Relaxed structures from a DFT study of an adatom of Ag on free-standing monolayer 2H-MoSe2

They can include metastable forms and reference structures, such as a clean host or a free molecule. Learned potentials proposed many of the starting structures, and made any amorphous part.

A slab (AgMo36Se72, charge +2, net moment 1 μB), relaxed in r2SCAN+rVV10:
109
Lattice="19.822 0 0 -9.911 17.1663 0 0 0 19" pbc="T T F"
Se 0.003 1.917 6.905
Se 3.312 1.906 6.896
Se 6.608 1.907 6.891
Se 9.914 1.909 6.89
Se 13.215 1.907 6.89
Se 16.513 1.911 6.893
Se -1.655 4.767 6.889
Se 1.655 4.768 6.889
Se 4.961 4.768 6.89
Se 8.262 4.765 6.888
Se 11.56 4.768 6.889
Se 14.865 4.77 6.89
Se -3.309 7.631 6.888
Se 0.001 7.63 6.889
Se 3.306 7.628 6.885
Se 6.607 7.628 6.886
Se 9.913 7.629 6.887
Se 13.213 7.627 6.889
Se -4.956 10.492 6.891
Se -1.653 10.49 6.89
Se 1.648 10.492 6.888
Se 4.957 10.49 6.886
Se 8.262 10.485 6.891
Se 11.559 10.488 6.892
Se -6.609 13.347 6.898
Se 6.608 13.348 6.892
Se 9.913 13.346 6.894
Se -3.308 13.353 6.894
Se 0 13.354 6.891
Se 3.306 13.351 6.89
Se -8.252 16.207 6.907
Se -4.951 16.216 6.897
Se -1.65 16.21 6.892
Se 1.65 16.214 6.891
Se 4.956 16.217 6.892
Se 8.254 16.205 6.906
Mo 0 0.001 8.546
Mo 11.566 2.862 8.55
Mo -3.303 5.725 8.549
Mo -0.001 5.721 8.548
Mo 3.307 5.724 8.547
Mo 6.614 5.723 8.547
Mo 9.909 5.724 8.548
Mo 13.212 5.72 8.549
Mo -1.655 8.581 8.548
Mo 1.657 8.583 8.546
Mo 4.955 8.584 8.545
Mo 8.259 8.576 8.548
Mo 11.564 8.581 8.55
Mo 14.862 8.585 8.549
Mo -0.003 11.446 8.549
Mo 3.304 11.44 8.547
Mo 6.608 11.438 8.549
Mo 1.655 14.306 8.55
Mo 3.316 0.004 8.563
Mo 6.615 0.002 8.554
Mo 9.911 0.003 8.551
Mo 13.213 -0.001 8.551
Mo 16.508 0.008 8.559
Mo 1.671 2.87 8.558
Mo 4.96 2.862 8.555
Mo 8.26 2.859 8.55
Mo 14.861 2.865 8.554
Mo 18.158 2.869 8.558
Mo -3.303 11.445 8.552
Mo 9.91 11.442 8.556
Mo 13.213 11.435 8.554
Mo -4.958 14.308 8.557
Mo -1.654 14.302 8.553
Mo 4.956 14.309 8.551
Mo 8.26 14.285 8.56
Mo 11.562 14.29 8.564
Se 0.002 1.934 10.202
Se 3.318 1.913 10.217
Se 6.614 1.909 10.213
Se 9.914 1.91 10.21
Se 13.21 1.907 10.211
Se 16.507 1.916 10.215
Se -1.657 4.782 10.212
Se 1.659 4.784 10.211
Se 4.963 4.776 10.208
Se 8.262 4.767 10.209
Se 11.559 4.769 10.209
Se 14.864 4.775 10.21
Se -3.308 7.632 10.208
Se 0.002 7.632 10.205
Se 3.307 7.631 10.206
Se 6.605 7.629 10.207
Se 9.911 7.628 10.209
Se 13.214 7.626 10.209
Se -4.953 10.487 10.212
Se -1.651 10.488 10.209
Se 1.65 10.49 10.206
Se 4.954 10.487 10.208
Se 8.256 10.479 10.209
Se 11.561 10.482 10.213
Se -6.6 13.336 10.216
Se 3.304 13.347 10.208
Se 6.597 13.337 10.211
Se 9.91 13.337 10.22
Se -3.304 13.35 10.213
Se 0.002 13.352 10.21
Se -8.241 16.201 10.208
Se -4.938 16.214 10.217
Se -1.646 16.21 10.212
Se 1.648 16.213 10.21
Se 4.944 16.213 10.213
Se 8.24 16.198 10.203
Ag 19.816 0.008 12.115

A slab (AgMo36Se72, charge +1), relaxed in r2SCAN+rVV10:
109
Lattice="19.822 0 0 -9.911 17.1663 0 0 0 19" pbc="T T F"
Se 0.001 1.911 6.879
Se 3.311 1.909 6.881
Se 6.611 1.908 6.879
Se 9.912 1.908 6.878
Se 13.214 1.909 6.879
Se 16.514 1.909 6.882
Se -1.653 4.767 6.88
Se 1.653 4.767 6.879
Se 4.958 4.768 6.877
Se 8.262 4.767 6.877
Se 11.563 4.767 6.877
Se 14.865 4.769 6.879
Se -3.305 7.629 6.879
Se -0.001 7.629 6.878
Se 3.304 7.628 6.877
Se 6.608 7.626 6.876
Se 9.911 7.625 6.878
Se 13.215 7.628 6.878
Se -4.958 10.49 6.881
Se -1.654 10.491 6.879
Se 1.651 10.491 6.877
Se 4.957 10.489 6.878
Se 8.261 10.482 6.879
Se 11.56 10.484 6.881
Se 6.605 13.35 6.876
Se 9.912 13.339 6.89
Se -6.604 13.351 6.879
Se -3.304 13.354 6.88
Se 0 13.353 6.879
Se 3.303 13.354 6.878
Se -8.248 16.219 6.89
Se -4.951 16.217 6.882
Se -1.65 16.214 6.879
Se 1.651 16.214 6.878
Se 4.953 16.218 6.882
Se 8.25 16.219 6.89
Mo 0.001 0.008 8.537
Mo 3.322 0.011 8.548
Mo 6.613 0.002 8.539
Mo 9.912 0.001 8.536
Mo 13.211 0.002 8.539
Mo 16.503 0.01 8.548
Mo -1.652 2.86 8.54
Mo 1.655 2.86 8.54
Mo 4.961 2.865 8.539
Mo 8.262 2.861 8.536
Mo 11.563 2.862 8.537
Mo 14.863 2.864 8.54
Mo -3.305 5.722 8.538
Mo 0 5.721 8.536
Mo 3.306 5.721 8.536
Mo 6.61 5.72 8.535
Mo 9.912 5.72 8.536
Mo 13.214 5.721 8.537
Mo -1.653 8.583 8.536
Mo 1.652 8.583 8.535
Mo 4.958 8.581 8.535
Mo 8.257 8.576 8.537
Mo 11.563 8.578 8.539
Mo 14.865 8.582 8.537
Mo -3.306 11.446 8.537
Mo 0 11.445 8.536
Mo 3.304 11.445 8.535
Mo 6.61 11.443 8.537
Mo 9.91 11.421 8.546
Mo 13.211 11.444 8.54
Mo -8.251 14.302 8.537
Mo -4.956 14.307 8.54
Mo -1.651 14.307 8.537
Mo 1.652 14.308 8.536
Mo 4.956 14.306 8.538
Mo 8.251 14.301 8.536
Se 0.001 1.914 10.198
Se 3.314 1.922 10.199
Se 6.614 1.911 10.197
Se 9.912 1.908 10.195
Se 13.211 1.91 10.197
Se 16.511 1.921 10.199
Se -1.652 4.771 10.195
Se 1.654 4.771 10.194
Se 4.959 4.772 10.195
Se 8.261 4.767 10.194
Se 11.563 4.768 10.195
Se 14.864 4.772 10.196
Se -3.304 7.63 10.195
Se 0 7.63 10.194
Se 3.304 7.629 10.193
Se 6.605 7.624 10.194
Se 9.91 7.623 10.195
Se 13.216 7.626 10.196
Se -4.955 10.489 10.195
Se -1.652 10.491 10.194
Se 1.652 10.49 10.193
Se 4.954 10.488 10.192
Se 8.25 10.474 10.197
Se 11.569 10.475 10.198
Se -6.602 13.349 10.198
Se 6.601 13.347 10.196
Se 9.91 13.343 10.184
Se -3.301 13.352 10.196
Se 0.001 13.352 10.194
Se 3.302 13.351 10.194
Se -8.252 16.216 10.187
Se -4.939 16.213 10.199
Se -1.646 16.213 10.196
Se 1.648 16.213 10.196
Se 4.941 16.212 10.198
Se 8.254 16.214 10.187
Ag 9.917 15.246 12.124

A slab (AgMo36Se72, charge +1), relaxed in r2SCAN+rVV10:
109
Lattice="19.822 0 0 -9.911 17.1663 0 0 0 19" pbc="T T F"
Se 0.002 1.913 6.935
Se 3.311 1.909 6.92
Se 6.611 1.908 6.915
Se 9.913 1.908 6.913
Se 13.215 1.91 6.916
Se 16.514 1.911 6.92
Se -1.656 4.769 6.916
Se 1.657 4.768 6.916
Se 4.96 4.767 6.914
Se 8.262 4.767 6.911
Se 11.563 4.768 6.912
Se 14.863 4.769 6.915
Se -3.306 7.631 6.912
Se -0.001 7.628 6.914
Se 3.305 7.63 6.911
Se 6.609 7.627 6.911
Se 9.911 7.626 6.912
Se 13.212 7.629 6.913
Se -4.957 10.49 6.914
Se -1.653 10.492 6.914
Se 1.651 10.491 6.913
Se 4.955 10.489 6.912
Se 8.26 10.486 6.915
Se 11.561 10.486 6.916
Se -6.609 13.347 6.92
Se 6.61 13.347 6.918
Se 9.911 13.342 6.921
Se -3.306 13.353 6.917
Se 0 13.353 6.915
Se 3.306 13.354 6.915
Se -8.253 16.207 6.937
Se -4.953 16.215 6.92
Se -1.65 16.213 6.915
Se 1.653 16.214 6.914
Se 4.956 16.217 6.92
Se 8.255 16.209 6.936
Mo 0.001 -0.001 8.579
Mo 3.319 0.008 8.586
Mo 6.613 0.001 8.575
Mo 9.912 0.001 8.572
Mo 13.212 0.002 8.574
Mo 16.507 0.009 8.585
Mo 1.669 2.869 8.583
Mo 4.962 2.863 8.578
Mo 8.263 2.862 8.572
Mo 11.563 2.863 8.572
Mo 14.863 2.865 8.578
Mo 18.157 2.871 8.584
Mo -3.308 5.726 8.573
Mo 0.001 5.72 8.573
Mo 3.309 5.725 8.571
Mo 6.611 5.721 8.57
Mo 9.912 5.721 8.571
Mo 13.212 5.723 8.572
Mo -1.653 8.583 8.571
Mo 1.653 8.583 8.57
Mo 4.957 8.581 8.569
Mo 8.259 8.578 8.571
Mo 11.561 8.579 8.572
Mo 14.864 8.582 8.571
Mo -3.306 11.444 8.573
Mo 0 11.445 8.572
Mo 3.304 11.444 8.571
Mo 6.606 11.438 8.573
Mo 9.91 11.436 8.579
Mo 13.214 11.438 8.575
Mo -4.958 14.305 8.578
Mo -1.652 14.306 8.574
Mo 1.653 14.307 8.573
Mo 4.958 14.306 8.576
Mo 8.26 14.287 8.585
Mo 11.563 14.286 8.586
Se 0.002 1.943 10.228
Se 3.319 1.916 10.24
Se 6.617 1.909 10.233
Se 9.913 1.909 10.23
Se 13.208 1.91 10.233
Se 16.507 1.917 10.24
Se -1.66 4.785 10.234
Se 1.661 4.785 10.233
Se 4.962 4.775 10.23
Se 8.262 4.769 10.229
Se 11.561 4.769 10.23
Se 14.861 4.776 10.232
Se -3.306 7.634 10.23
Se 0 7.632 10.228
Se 3.306 7.633 10.228
Se 6.608 7.627 10.228
Se 9.91 7.625 10.23
Se 13.213 7.629 10.23
Se -4.954 10.486 10.231
Se -1.652 10.491 10.23
Se 1.652 10.49 10.229
Se 4.953 10.485 10.229
Se 8.255 10.479 10.232
Se 11.564 10.48 10.233
Se -6.599 13.335 10.237
Se 6.598 13.335 10.235
Se 9.91 13.333 10.24
Se -3.302 13.35 10.232
Se 0.001 13.352 10.231
Se 3.303 13.35 10.23
Se -8.228 16.193 10.23
Se -4.937 16.212 10.237
Se -1.646 16.213 10.232
Se 1.649 16.213 10.231
Se 4.94 16.212 10.235
Se 8.23 16.193 10.23
Ag 0.005 0.004 12.089

A slab (AgMo36Se72, charge +1, net moment 2 μB), relaxed in r2SCAN+rVV10:
109
Lattice="19.822 0 0 -9.911 17.1663 0 0 0 19" pbc="T T F"
Se 0.001 1.899 6.813
Se 3.305 1.904 6.797
Se 6.604 1.904 6.787
Se 9.911 1.908 6.781
Se 13.221 1.904 6.786
Se 16.52 1.903 6.796
Se -1.647 4.761 6.796
Se 1.649 4.76 6.796
Se 4.954 4.77 6.786
Se 8.262 4.767 6.782
Se 11.563 4.767 6.781
Se 14.869 4.771 6.786
Se -3.305 7.628 6.79
Se 0 7.63 6.791
Se 3.306 7.628 6.79
Se 6.605 7.629 6.787
Se 9.911 7.634 6.788
Se 13.218 7.631 6.788
Se -4.961 10.498 6.799
Se -1.652 10.491 6.792
Se 1.652 10.49 6.792
Se 4.96 10.497 6.797
Se 8.262 10.491 6.798
Se 11.561 10.491 6.799
Se -6.614 13.356 6.816
Se -3.312 13.351 6.798
Se 0 13.353 6.79
Se 3.313 13.352 6.797
Se 6.615 13.354 6.814
Se 9.911 13.359 6.824
Se -8.266 16.207 6.822
Se -4.958 16.213 6.799
Se -1.65 16.21 6.788
Se 1.652 16.209 6.786
Se 4.959 16.213 6.797
Se 8.268 16.207 6.821
Mo 6.614 -0.002 8.449
Mo 9.912 0.003 8.443
Mo 13.209 -0.001 8.448
Mo 4.96 2.867 8.448
Mo 8.258 2.859 8.441
Mo 11.566 2.859 8.44
Mo 14.866 2.867 8.447
Mo -3.302 5.72 8.448
Mo 3.303 5.72 8.449
Mo 6.611 5.719 8.443
Mo 9.913 5.723 8.441
Mo 13.212 5.72 8.443
Mo -1.654 8.582 8.449
Mo 1.654 8.581 8.449
Mo 4.957 8.584 8.449
Mo 8.255 8.577 8.45
Mo 0.001 11.447 8.449
Mo -1.654 14.305 8.45
Mo 1.654 14.304 8.449
Mo 0.001 0 8.487
Mo 3.31 0.004 8.458
Mo 16.514 0.002 8.456
Mo 1.658 2.856 8.462
Mo 18.166 2.858 8.462
Mo 0.001 5.725 8.453
Mo -4.955 8.585 8.45
Mo 11.567 8.577 8.45
Mo -3.302 11.443 8.455
Mo 3.301 11.443 8.454
Mo 6.613 11.44 8.464
Mo 9.912 11.434 8.458
Mo 13.208 11.442 8.465
Mo -8.258 14.305 8.49
Mo -4.955 14.311 8.465
Mo 4.957 14.31 8.463
Mo 8.257 14.305 8.489
Se 0.001 1.922 10.132
Se 3.318 1.914 10.118
Se 6.612 1.909 10.104
Se 9.912 1.911 10.1
Se 13.213 1.909 10.103
Se 16.507 1.913 10.116
Se -1.652 4.771 10.112
Se 1.653 4.771 10.112
Se 4.96 4.773 10.106
Se 8.264 4.765 10.1
Se 11.56 4.765 10.1
Se 14.863 4.772 10.106
Se -3.305 7.627 10.107
Se 0 7.633 10.108
Se 3.306 7.628 10.107
Se 6.605 7.622 10.107
Se 9.911 7.624 10.105
Se 13.218 7.623 10.107
Se -4.953 10.488 10.114
Se -1.647 10.488 10.109
Se 1.648 10.487 10.109
Se 4.952 10.487 10.113
Se 8.26 10.475 10.119
Se 11.562 10.475 10.12
Se -6.594 13.344 10.134
Se 6.594 13.343 10.133
Se -3.3 13.35 10.114
Se 0.001 13.354 10.107
Se 3.301 13.351 10.113
Se -4.944 16.221 10.119
Se -1.645 16.214 10.107
Se 1.647 16.213 10.106
Se 4.944 16.22 10.117
Se 9.91 13.349 10.152
Se -8.258 16.214 10.151
Se 8.259 16.214 10.151
Ag 9.912 15.258 12.219

A slab (AgMo36Se72, net moment 1 μB), relaxed in r2SCAN+rVV10:
109
Lattice="19.822 0 0 -9.911 17.1663 0 0 0 19" pbc="T T F"
Se 0.001 1.902 6.81
Se 3.306 1.91 6.799
Se 6.609 1.908 6.801
Se 9.912 1.907 6.802
Se 13.215 1.908 6.802
Se 16.518 1.91 6.8
Se -1.651 4.766 6.805
Se 1.651 4.765 6.804
Se 4.956 4.769 6.8
Se 8.26 4.767 6.801
Se 11.564 4.767 6.802
Se 14.867 4.77 6.802
Se -3.304 7.63 6.803
Se -0.001 7.629 6.803
Se 3.303 7.629 6.801
Se 6.606 7.627 6.799
Se 9.912 7.626 6.8
Se 13.217 7.628 6.801
Se -4.958 10.492 6.806
Se -1.653 10.491 6.804
Se 1.651 10.491 6.802
Se 4.957 10.492 6.803
Se 8.258 10.486 6.797
Se 11.564 10.487 6.799
Se -6.613 13.355 6.811
Se -3.307 13.353 6.805
Se 0 13.352 6.803
Se 3.306 13.352 6.803
Se 6.613 13.354 6.808
Se 9.912 13.354 6.813
Se -8.261 16.211 6.813
Se -4.952 16.213 6.8
Se -1.65 16.212 6.802
Se 1.651 16.212 6.801
Se 4.954 16.213 6.8
Se 8.263 16.211 6.813
Mo 3.314 0.006 8.453
Mo 6.611 0 8.458
Mo 9.912 0 8.459
Mo 13.213 0 8.458
Mo 16.511 0.006 8.453
Mo -1.652 2.859 8.464
Mo 1.655 2.858 8.463
Mo 4.958 2.864 8.457
Mo 8.261 2.861 8.459
Mo 11.563 2.861 8.459
Mo 14.866 2.864 8.459
Mo -3.304 5.722 8.46
Mo 0.001 5.722 8.461
Mo 3.305 5.722 8.459
Mo 6.608 5.721 8.458
Mo 9.912 5.72 8.458
Mo 13.215 5.722 8.46
Mo -4.956 8.583 8.46
Mo -1.652 8.583 8.461
Mo 1.652 8.583 8.459
Mo 4.956 8.582 8.458
Mo 8.257 8.579 8.456
Mo 11.564 8.58 8.457
Mo -3.304 11.445 8.462
Mo 0 11.444 8.46
Mo 3.303 11.444 8.459
Mo 6.611 11.443 8.46
Mo 9.91 11.43 8.451
Mo 13.21 11.443 8.463
Mo -8.261 14.306 8.476
Mo -4.957 14.308 8.463
Mo -1.652 14.306 8.46
Mo 1.652 14.306 8.459
Mo 4.957 14.308 8.461
Mo 8.26 14.306 8.475
Mo -9.91 17.165 8.475
Se 0.001 1.913 10.127
Se 3.311 1.91 10.118
Se 6.609 1.908 10.115
Se 9.912 1.908 10.117
Se 13.215 1.908 10.115
Se 16.514 1.91 10.119
Se -1.652 4.769 10.118
Se 1.654 4.769 10.117
Se 4.957 4.769 10.116
Se 8.26 4.768 10.116
Se 11.563 4.768 10.117
Se 14.866 4.769 10.118
Se -3.304 7.629 10.117
Se 0 7.63 10.118
Se 3.304 7.629 10.115
Se 6.607 7.627 10.115
Se 9.911 7.627 10.114
Se 13.214 7.628 10.117
Se -4.957 10.49 10.118
Se -1.652 10.491 10.118
Se 1.652 10.49 10.117
Se 4.956 10.489 10.115
Se 8.259 10.482 10.116
Se 11.561 10.482 10.118
Se -6.603 13.348 10.127
Se 6.602 13.347 10.125
Se 9.91 13.345 10.135
Se -3.303 13.353 10.118
Se 0.001 13.352 10.117
Se 3.304 13.352 10.116
Se -8.254 16.215 10.136
Se -4.95 16.217 10.118
Se -1.65 16.213 10.117
Se 1.652 16.213 10.117
Se 4.952 16.216 10.117
Se 8.257 16.213 10.136
Ag 9.919 15.251 12.203

A slab (AgMo36Se72, net moment 1 μB), relaxed in r2SCAN+rVV10:
109
Lattice="19.822 0 0 -9.911 17.1663 0 0 0 19" pbc="T T F"
Se 0.001 1.904 6.826
Se 3.307 1.908 6.818
Se 6.61 1.907 6.816
Se 9.912 1.907 6.816
Se 13.215 1.908 6.816
Se 16.517 1.91 6.818
Se -1.653 4.766 6.819
Se 1.653 4.765 6.818
Se 4.957 4.768 6.816
Se 8.26 4.767 6.816
Se 11.563 4.768 6.816
Se 14.865 4.77 6.816
Se -3.304 7.631 6.817
Se -0.001 7.628 6.818
Se 3.303 7.629 6.816
Se 6.607 7.628 6.815
Se 9.911 7.628 6.816
Se 13.214 7.629 6.816
Se -4.956 10.49 6.818
Se -1.652 10.491 6.819
Se 1.651 10.491 6.818
Se 4.954 10.49 6.816
Se 8.259 10.488 6.815
Se 11.562 10.488 6.816
Se 9.911 13.347 6.818
Se -6.61 13.351 6.819
Se -3.305 13.352 6.819
Se 0 13.352 6.819
Se 3.305 13.352 6.818
Se 6.61 13.351 6.818
Se -8.262 16.213 6.826
Se -4.957 16.214 6.82
Se -1.651 16.212 6.818
Se 1.653 16.213 6.817
Se 4.959 16.215 6.819
Se 8.263 16.214 6.826
Mo 0 -0.001 8.486
Mo 3.308 0.005 8.478
Mo 6.61 0 8.475
Mo 9.912 0 8.474
Mo 13.214 0.001 8.474
Mo 16.517 0.007 8.477
Mo 1.661 2.861 8.477
Mo 4.96 2.862 8.473
Mo 8.261 2.86 8.474
Mo 11.563 2.861 8.474
Mo 14.864 2.864 8.474
Mo 18.164 2.863 8.478
Mo -3.305 5.724 8.474
Mo 0 5.721 8.476
Mo 3.306 5.723 8.473
Mo 6.609 5.722 8.473
Mo 9.911 5.721 8.473
Mo 13.214 5.723 8.474
Mo -4.956 8.583 8.475
Mo -1.652 8.583 8.475
Mo 1.652 8.583 8.474
Mo 4.956 8.582 8.473
Mo 8.259 8.581 8.473
Mo 11.562 8.581 8.474
Mo -3.305 11.444 8.476
Mo 0 11.444 8.476
Mo 3.303 11.444 8.474
Mo 6.607 11.441 8.473
Mo 9.91 11.438 8.474
Mo 13.214 11.441 8.475
Mo -4.957 14.305 8.477
Mo -1.652 14.305 8.476
Mo 1.653 14.306 8.475
Mo 4.957 14.306 8.475
Mo 8.262 14.298 8.477
Mo 11.559 14.297 8.478
Se 0.001 1.922 10.148
Se 3.314 1.912 10.139
Se 6.611 1.908 10.132
Se 9.912 1.908 10.131
Se 13.213 1.909 10.131
Se 16.511 1.913 10.139
Se -1.654 4.774 10.133
Se 1.655 4.773 10.133
Se 4.959 4.769 10.131
Se 8.26 4.768 10.13
Se 11.562 4.768 10.131
Se 14.864 4.771 10.132
Se -3.305 7.63 10.132
Se 0 7.63 10.132
Se 3.304 7.629 10.131
Se 6.607 7.628 10.13
Se 9.91 7.628 10.131
Se 13.213 7.629 10.132
Se -4.956 10.489 10.133
Se -1.652 10.491 10.133
Se 1.652 10.49 10.132
Se 4.955 10.489 10.131
Se 8.258 10.486 10.131
Se 11.562 10.486 10.132
Se -6.605 13.346 10.134
Se 6.605 13.346 10.132
Se 9.91 13.34 10.139
Se -3.304 13.352 10.133
Se 0.001 13.352 10.133
Se 3.305 13.351 10.132
Se -8.246 16.203 10.147
Se -4.95 16.212 10.134
Se -1.65 16.213 10.132
Se 1.653 16.213 10.132
Se 4.952 16.213 10.132
Se 8.247 16.204 10.147
Ag -9.904 17.162 12.185

A slab (AgMo36Se72, charge +1), relaxed in HSE06:
109
Lattice="19.6876 0 0 -9.8438 17.05 0 0 0 19" pbc="T T F"
Se 0.001 1.897 6.845
Se 3.288 1.894 6.848
Se 6.565 1.895 6.842
Se 9.845 1.895 6.839
Se 13.124 1.895 6.843
Se 16.401 1.893 6.849
Se -1.642 4.734 6.842
Se 1.643 4.734 6.842
Se 4.925 4.735 6.84
Se 8.205 4.735 6.839
Se 11.484 4.735 6.839
Se 14.764 4.736 6.841
Se -3.283 7.577 6.839
Se 0 7.576 6.838
Se 3.283 7.577 6.838
Se 6.564 7.575 6.84
Se 9.844 7.575 6.842
Se 13.124 7.576 6.841
Se -4.925 10.419 6.842
Se -1.642 10.42 6.838
Se 1.641 10.42 6.838
Se 4.924 10.418 6.841
Se 8.207 10.414 6.848
Se 11.48 10.414 6.849
Se -6.56 13.259 6.845
Se -3.282 13.264 6.842
Se 0 13.263 6.838
Se 3.282 13.264 6.841
Se 6.56 13.259 6.844
Se -4.92 16.109 6.849
Se -1.64 16.105 6.841
Se 1.64 16.105 6.841
Se 4.921 16.109 6.849
Se 9.844 13.249 6.859
Se -8.193 16.109 6.859
Se 8.193 16.108 6.859
Mo 0 0.009 8.498
Mo 3.297 0.01 8.51
Mo 6.568 0.002 8.496
Mo 9.844 0.002 8.491
Mo 13.121 0.002 8.496
Mo 16.392 0.008 8.511
Mo -1.641 2.841 8.497
Mo 1.643 2.841 8.497
Mo 4.927 2.845 8.496
Mo 8.206 2.842 8.491
Mo 11.483 2.842 8.492
Mo 14.762 2.845 8.496
Mo -3.283 5.683 8.491
Mo 0 5.682 8.49
Mo 3.284 5.683 8.49
Mo 6.565 5.682 8.491
Mo 9.844 5.681 8.491
Mo 13.124 5.683 8.491
Mo -4.923 8.524 8.491
Mo -1.641 8.525 8.488
Mo 1.641 8.524 8.488
Mo 4.923 8.523 8.49
Mo 8.202 8.518 8.495
Mo 11.484 8.519 8.496
Mo 9.843 11.348 8.51
Mo -3.282 11.367 8.491
Mo 0 11.367 8.488
Mo 3.282 11.367 8.49
Mo 6.563 11.364 8.496
Mo 13.124 11.365 8.497
Mo -8.196 14.204 8.498
Mo -4.922 14.21 8.497
Mo -1.639 14.21 8.491
Mo 1.64 14.21 8.491
Mo 4.922 14.21 8.497
Mo 8.196 14.203 8.497
Se 0.001 1.905 10.147
Se 6.57 1.898 10.146
Se 9.844 1.895 10.143
Se 13.119 1.898 10.146
Se -1.641 4.741 10.143
Se 1.643 4.742 10.142
Se 4.926 4.741 10.144
Se 8.205 4.735 10.142
Se 11.484 4.735 10.142
Se 14.763 4.742 10.144
Se -3.28 7.578 10.141
Se 0 7.579 10.139
Se 3.28 7.578 10.14
Se 6.56 7.572 10.143
Se 9.843 7.57 10.146
Se 13.128 7.573 10.143
Se -4.918 10.416 10.143
Se -1.64 10.419 10.139
Se 1.64 10.419 10.138
Se 4.918 10.415 10.142
Se -6.553 13.255 10.147
Se -3.276 13.26 10.143
Se 0 13.26 10.141
Se 3.276 13.259 10.142
Se 6.553 13.254 10.147
Se 9.843 13.259 10.14
Se -8.201 16.104 10.14
Se -1.635 16.102 10.143
Se 1.635 16.102 10.143
Se 8.203 16.103 10.141
Se 3.292 1.911 10.151
Se 16.398 1.911 10.151
Se 8.193 10.402 10.15
Se 11.493 10.403 10.15
Se -4.903 16.103 10.15
Se 4.904 16.102 10.15
Ag 9.85 15.152 12.162

A slab (AgMo36Se72, charge +1), relaxed in HSE06:
109
Lattice="19.6876 0 0 -9.8438 17.05 0 0 0 19" pbc="T T F"
Se 0.001 1.903 6.892
Se 3.288 1.898 6.881
Se 6.565 1.896 6.875
Se 9.845 1.896 6.871
Se 13.124 1.897 6.875
Se 16.401 1.898 6.88
Se -1.645 4.736 6.878
Se 1.646 4.736 6.878
Se 4.926 4.736 6.874
Se 8.205 4.736 6.87
Se 11.484 4.737 6.87
Se 14.763 4.737 6.874
Se -3.283 7.578 6.87
Se 0 7.575 6.873
Se 3.283 7.578 6.871
Se 6.565 7.577 6.87
Se 9.844 7.576 6.869
Se 13.123 7.577 6.87
Se -4.922 10.418 6.871
Se -1.641 10.42 6.871
Se 1.642 10.419 6.87
Se 4.923 10.418 6.87
Se 8.205 10.416 6.874
Se 11.484 10.416 6.874
Se -6.564 13.257 6.879
Se -3.283 13.263 6.874
Se 0.001 13.262 6.871
Se 3.284 13.263 6.874
Se 6.566 13.257 6.879
Se 9.845 13.253 6.88
Se -8.195 16.098 6.893
Se -4.92 16.106 6.88
Se -1.639 16.104 6.872
Se 1.641 16.104 6.872
Se 4.921 16.107 6.879
Se 8.196 16.098 6.892
Mo 0 0 8.525
Mo 3.294 0.009 8.539
Mo 6.568 0.001 8.527
Mo 9.844 0.002 8.522
Mo 13.121 0.002 8.526
Mo 16.394 0.008 8.538
Mo 1.656 2.849 8.537
Mo 4.928 2.845 8.53
Mo 8.206 2.844 8.523
Mo 11.483 2.844 8.523
Mo 14.761 2.846 8.53
Mo 18.034 2.849 8.537
Mo -3.285 5.687 8.525
Mo 0.001 5.682 8.527
Mo 3.286 5.687 8.525
Mo 6.566 5.684 8.522
Mo 9.845 5.683 8.521
Mo 13.123 5.685 8.522
Mo -4.923 8.524 8.521
Mo -1.641 8.525 8.521
Mo 1.642 8.524 8.521
Mo 4.924 8.524 8.521
Mo 8.205 8.522 8.522
Mo 11.484 8.522 8.523
Mo -3.282 11.366 8.522
Mo 0 11.367 8.521
Mo 3.283 11.366 8.522
Mo 6.561 11.361 8.526
Mo 9.844 11.36 8.53
Mo 13.126 11.361 8.526
Mo -4.923 14.209 8.529
Mo -1.64 14.209 8.523
Mo 1.641 14.21 8.522
Mo 4.924 14.21 8.528
Mo 8.205 14.192 8.537
Mo 11.484 14.192 8.538
Se 0.001 1.917 10.171
Se 3.298 1.905 10.185
Se 6.573 1.897 10.177
Se 9.845 1.896 10.174
Se 13.117 1.897 10.177
Se 16.392 1.905 10.184
Se 4.93 4.744 10.177
Se 8.207 4.738 10.173
Se 11.483 4.738 10.173
Se 14.759 4.745 10.177
Se -1.648 4.752 10.18
Se 1.649 4.752 10.18
Se -3.283 7.583 10.174
Se 0 7.581 10.173
Se 3.284 7.583 10.173
Se 6.564 7.577 10.173
Se 9.844 7.574 10.173
Se 13.124 7.577 10.173
Se -4.919 10.415 10.174
Se -1.64 10.42 10.171
Se 1.641 10.42 10.171
Se 4.919 10.415 10.174
Se 8.2 10.409 10.177
Se 11.487 10.409 10.177
Se -6.553 13.245 10.181
Se 6.554 13.246 10.18
Se 9.844 13.242 10.185
Se -3.278 13.259 10.174
Se 0.001 13.26 10.172
Se 3.279 13.259 10.174
Se -8.184 16.091 10.172
Se -4.904 16.102 10.181
Se -1.635 16.102 10.175
Se 1.636 16.102 10.174
Se 4.905 16.102 10.181
Se 8.185 16.091 10.172
Ag 0.002 0.001 12.131
